Relaxed surfaces of Lu2Pt (Pnma)

Miller indices refer to the conventional cell with roughly a = 7.0 Å, b = 4.6 Å, c = 8.6 Å. A slab's termination, or an adsorbate's site, needn't be the most stable one. Unless it was free, the lattice is the bulk crystal's, which may come from another functional.

A (001) slab (16 Lu and 8 Pt atoms), relaxed in r2SCAN:
24
Lattice="4.6632 0 0 0 6.9543 0 0 0 30.9495" pbc="T T F"
Lu 3.497 6.749 7.642
Lu 1.166 2.512 8.308
Pt 1.166 5.273 8.439
Pt 3.497 1.619 9.716
Lu 3.497 4.4 9.835
Lu 1.166 6.935 10.515
Lu 1.166 3.445 11.926
Pt 3.497 5.204 12.533
Lu 3.497 1.083 12.634
Lu 1.166 6.015 14.002
Pt 1.166 1.841 14.163
Lu 3.497 3.608 14.788
Lu 3.497 0.131 16.162
Pt 1.166 5.319 16.787
Lu 1.166 2.538 16.947
Lu 3.497 4.56 18.316
Pt 3.497 1.726 18.416
Lu 1.166 6.922 19.024
Lu 1.166 3.458 20.435
Lu 3.497 0.922 21.115
Pt 3.497 5.096 21.234
Pt 1.166 1.796 22.51
Lu 1.166 5.99 22.642
Lu 3.497 3.272 23.307

A (010) slab (24 Lu and 12 Pt atoms), relaxed in r2SCAN:
36
Lattice="6.9543 0 0 0 8.5501 0 0 0 26.898" pbc="T T F"
Lu 4.367 5.036 7.437
Lu 0.89 7.789 7.437
Lu 3.722 1.473 7.852
Lu 0.245 2.802 7.852
Pt 1.702 5.222 8.015
Pt 5.179 7.603 8.015
Pt 1.697 0.882 9.658
Pt 5.174 3.393 9.658
Lu 6.701 5.767 9.887
Lu 3.224 7.058 9.887
Lu 5.957 0.636 10.047
Lu 2.48 3.639 10.047
Lu 3.555 1.425 12.308
Lu 0.078 2.85 12.308
Lu 4.465 4.948 12.279
Lu 0.988 7.877 12.279
Pt 1.673 5.126 12.369
Pt 5.15 7.699 12.369
Pt 1.804 0.851 14.529
Pt 5.281 3.424 14.529
Lu 5.966 0.673 14.619
Lu 2.489 3.602 14.619
Lu 6.876 5.701 14.59
Lu 3.399 7.125 14.59
Lu 4.475 4.911 16.851
Lu 0.997 7.914 16.851
Lu 3.73 1.492 17.011
Lu 0.253 2.783 17.011
Pt 1.78 5.157 17.24
Pt 5.257 7.668 17.24
Pt 1.775 0.947 18.883
Pt 5.252 3.328 18.883
Lu 6.71 5.748 19.046
Lu 3.232 7.077 19.046
Lu 6.064 0.761 19.461
Lu 2.587 3.514 19.461

A (011) slab (24 Lu and 12 Pt atoms), relaxed in r2SCAN:
36
Lattice="6.9543 0 0 0 9.7391 0 0 0 26.8558" pbc="T T F"
Lu 2.856 0.367 7.897
Lu 0.621 5.237 7.897
Lu 5.651 2.372 8.561
Lu 4.781 7.242 8.561
Pt 1.472 2.531 9.012
Pt 2.005 7.4 9.012
Pt 5.569 4.818 9.875
Pt 4.862 9.687 9.875
Lu 2.83 4.834 10.046
Lu 0.648 9.703 10.046
Lu 3.371 1.805 11.156
Lu 0.106 6.675 11.156
Lu 0.153 3.051 11.589
Lu 3.324 7.921 11.589
Lu 5.824 0.032 12.719
Pt 1.658 0.161 12.744
Lu 4.608 4.902 12.719
Pt 1.819 5.031 12.744
Pt 5.135 2.475 14.112
Lu 2.347 2.605 14.137
Pt 5.296 7.345 14.112
Lu 1.13 7.474 14.137
Lu 6.802 4.455 15.267
Lu 3.63 9.325 15.267
Lu 6.848 0.832 15.7
Lu 3.583 5.701 15.7
Lu 4.125 2.672 16.81
Lu 6.307 7.542 16.81
Pt 1.385 2.688 16.981
Pt 2.092 7.558 16.981
Pt 4.949 0.106 17.844
Pt 5.482 4.975 17.844
Lu 2.174 0.264 18.294
Lu 1.303 5.134 18.294
Lu 6.333 2.27 18.958
Lu 4.098 7.139 18.958

A (100) slab (16 Lu and 8 Pt atoms), relaxed in r2SCAN with the first 9 atoms held:
24
Lattice="4.6632 0 0 0 8.5501 0 0 0 28.2256" pbc="T T F"
Lu 3.497 3.608 12.184
Pt 3.497 0.825 12.859
Pt 1.166 5.1 12.976
Lu 1.166 7.883 13.651
Lu 1.166 2.833 14.574
Lu 3.497 5.717 14.738
Lu 3.497 0.668 15.661
Pt 3.497 3.45 16.337
Pt 1.166 7.725 16.453
Lu 1.166 3.136 7.733
Lu 3.497 6.184 8.062
Lu 3.497 0.853 8.811
Pt 3.497 3.678 9.195
Pt 1.166 7.698 9.339
Lu 1.166 5.045 10.252
Lu 1.166 1.414 11.098
Lu 3.497 7.169 11.259
Lu 1.166 4.968 16.982
Lu 1.166 1.594 17.928
Lu 3.497 7.148 18.299
Lu 3.497 3.876 19.377
Pt 1.166 5.757 19.486
Pt 3.497 1.018 19.556
Lu 1.166 8.333 20.652
